Relaxed structures from a DFT study of PCH3 adsorbed on Cu(111)

They can include metastable forms and reference structures, such as a clean host or a free molecule. Learned potentials proposed many of the starting structures, and made any amorphous part.

A slab (CCu64H3P), relaxed in rev-vdW-DF2 with the first 32 atoms held:
69
Lattice="10.2041 0 0 -5.102 8.837 0 0 0 22.5" pbc="T T F"
Cu 1.276 0.736 6
Cu 3.826 0.736 6
Cu 6.378 0.736 6
Cu 8.929 0.736 6
Cu 0 2.946 6
Cu 2.551 2.946 6
Cu 5.102 2.946 6
Cu 7.653 2.946 6
Cu -1.276 5.155 6
Cu 1.275 5.155 6
Cu 3.826 5.155 6
Cu 6.378 5.155 6
Cu -2.551 7.364 6
Cu 0 7.364 6
Cu 2.551 7.364 6
Cu 5.102 7.364 6
Cu 0 0 8.083
Cu 2.551 0 8.083
Cu 5.102 0 8.083
Cu 7.653 0 8.083
Cu -1.276 2.209 8.083
Cu 1.275 2.209 8.083
Cu 3.826 2.209 8.083
Cu 6.378 2.209 8.083
Cu -2.551 4.418 8.083
Cu 0 4.418 8.083
Cu 2.551 4.418 8.083
Cu 5.102 4.418 8.083
Cu -3.827 6.628 8.083
Cu -1.276 6.628 8.083
Cu 1.276 6.628 8.083
Cu 3.826 6.628 8.083
Cu 5.071 1.493 10.136
Cu 3.798 3.698 10.134
Cu 6.345 3.699 10.136
Cu -0.028 1.476 10.168
Cu 2.515 1.492 10.154
Cu 7.635 1.483 10.158
Cu -1.299 3.691 10.154
Cu 1.243 3.693 10.159
Cu -2.586 5.917 10.156
Cu -0.03 5.909 10.151
Cu 2.525 5.914 10.159
Cu 5.067 5.912 10.154
Cu -3.869 8.125 10.161
Cu -1.315 8.118 10.156
Cu 1.256 8.117 10.154
Cu 3.809 8.123 10.168
Cu 1.354 0.837 12.25
Cu 3.823 0.765 12.207
Cu 6.307 0.763 12.209
Cu -0.035 2.985 12.227
Cu 2.536 3 12.205
Cu 5.063 2.968 12.214
Cu 7.595 2.993 12.209
Cu 3.772 5.141 12.205
Cu 6.351 5.144 12.207
Cu -1.313 5.178 12.221
Cu 1.23 5.181 12.218
Cu 5.053 7.246 12.25
Cu -2.586 7.385 12.226
Cu -0.039 7.384 12.221
Cu 2.5 7.375 12.227
Cu 8.785 0.82 12.27
P 10.191 0.007 13.758
C -5.099 8.834 15.603
H 0.038 1.03 15.971
H -4.215 8.287 15.955
H 4.195 8.341 15.971

A slab (CCu64H3P), relaxed in rev-vdW-DF2 with the first 32 atoms held:
69
Lattice="10.2041 0 0 -5.102 8.837 0 0 0 22.5" pbc="T T F"
Cu 1.276 0.736 6
Cu 3.826 0.736 6
Cu 6.378 0.736 6
Cu 8.929 0.736 6
Cu 0 2.946 6
Cu 2.551 2.946 6
Cu 5.102 2.946 6
Cu 7.653 2.946 6
Cu -1.276 5.155 6
Cu 1.275 5.155 6
Cu 3.826 5.155 6
Cu 6.378 5.155 6
Cu -2.551 7.364 6
Cu 0 7.364 6
Cu 2.551 7.364 6
Cu 5.102 7.364 6
Cu 0 0 8.083
Cu 2.551 0 8.083
Cu 5.102 0 8.083
Cu 7.653 0 8.083
Cu -1.276 2.209 8.083
Cu 1.275 2.209 8.083
Cu 3.826 2.209 8.083
Cu 6.378 2.209 8.083
Cu -2.551 4.418 8.083
Cu 0 4.418 8.083
Cu 2.551 4.418 8.083
Cu 5.102 4.418 8.083
Cu -3.827 6.628 8.083
Cu -1.276 6.628 8.083
Cu 1.276 6.628 8.083
Cu 3.826 6.628 8.083
Cu 1.251 3.695 10.142
Cu 6.342 3.696 10.141
Cu -1.306 8.124 10.141
Cu -0.036 1.489 10.158
Cu 2.512 1.485 10.151
Cu 5.082 1.484 10.158
Cu 7.633 1.482 10.156
Cu -1.306 3.698 10.153
Cu 3.796 3.709 10.151
Cu -2.584 5.91 10.152
Cu -0.029 5.909 10.153
Cu 2.518 5.912 10.156
Cu 5.069 5.922 10.158
Cu -3.87 8.113 10.159
Cu 1.256 8.113 10.154
Cu 3.795 8.118 10.168
Cu 1.253 0.773 12.221
Cu 3.789 0.758 12.217
Cu 6.338 0.758 12.23
Cu -0.026 3.006 12.205
Cu 2.518 2.964 12.212
Cu 5.064 2.967 12.217
Cu 7.6 3 12.209
Cu 1.209 5.145 12.204
Cu -1.319 5.179 12.227
Cu 3.782 5.156 12.222
Cu 6.353 5.157 12.211
Cu -2.566 7.383 12.21
Cu -0.076 7.381 12.209
Cu 8.908 0.898 12.261
Cu 2.396 7.299 12.254
Cu 5.149 7.336 12.269
P 3.74 8.141 13.771
C 3.717 8.128 15.615
H 3.643 7.092 15.97
H 4.641 8.584 15.994
H 2.85 8.701 15.969

A slab (CCu64H3P), relaxed in rev-vdW-DF2 with the first 32 atoms held:
69
Lattice="10.2041 0 0 -5.102 8.837 0 0 0 22.5" pbc="T T F"
Cu 1.276 0.736 6
Cu 3.826 0.736 6
Cu 6.378 0.736 6
Cu 8.929 0.736 6
Cu 0 2.946 6
Cu 2.551 2.946 6
Cu 5.102 2.946 6
Cu 7.653 2.946 6
Cu -1.276 5.155 6
Cu 1.275 5.155 6
Cu 3.826 5.155 6
Cu 6.378 5.155 6
Cu -2.551 7.364 6
Cu 0 7.364 6
Cu 2.551 7.364 6
Cu 5.102 7.364 6
Cu 0 0 8.083
Cu 2.551 0 8.083
Cu 5.102 0 8.083
Cu 7.653 0 8.083
Cu -1.276 2.209 8.083
Cu 1.275 2.209 8.083
Cu 3.826 2.209 8.083
Cu 6.378 2.209 8.083
Cu -2.551 4.418 8.083
Cu 0 4.418 8.083
Cu 2.551 4.418 8.083
Cu 5.102 4.418 8.083
Cu -3.827 6.628 8.083
Cu -1.276 6.628 8.083
Cu 1.276 6.628 8.083
Cu 3.826 6.628 8.083
Cu 2.523 1.489 10.134
Cu 5.069 1.49 10.136
Cu -1.307 8.12 10.136
Cu -0.033 1.484 10.159
Cu 7.629 1.482 10.154
Cu -1.306 3.7 10.151
Cu 1.249 3.705 10.159
Cu 3.792 3.703 10.154
Cu 6.342 3.707 10.156
Cu -2.591 5.909 10.156
Cu -0.019 5.907 10.154
Cu 2.534 5.914 10.168
Cu 5.059 5.916 10.161
Cu -3.863 8.12 10.154
Cu 1.257 8.111 10.158
Cu 3.798 8.104 10.168
Cu 1.26 0.791 12.205
Cu 3.788 0.759 12.214
Cu 6.319 0.784 12.209
Cu 8.894 0.775 12.227
Cu 2.496 2.932 12.205
Cu 5.075 2.935 12.207
Cu -0.045 2.972 12.218
Cu 7.616 2.969 12.221
Cu -1.314 5.175 12.221
Cu 1.224 5.165 12.227
Cu 6.342 5.175 12.226
Cu -2.555 7.393 12.207
Cu -0.071 7.391 12.209
Cu 3.778 5.037 12.25
Cu 2.406 7.447 12.269
Cu 5.18 7.465 12.251
P 3.811 6.636 13.759
C 3.819 6.63 15.603
H 2.925 6.106 15.968
H 4.72 6.114 15.96
H 3.817 7.665 15.97
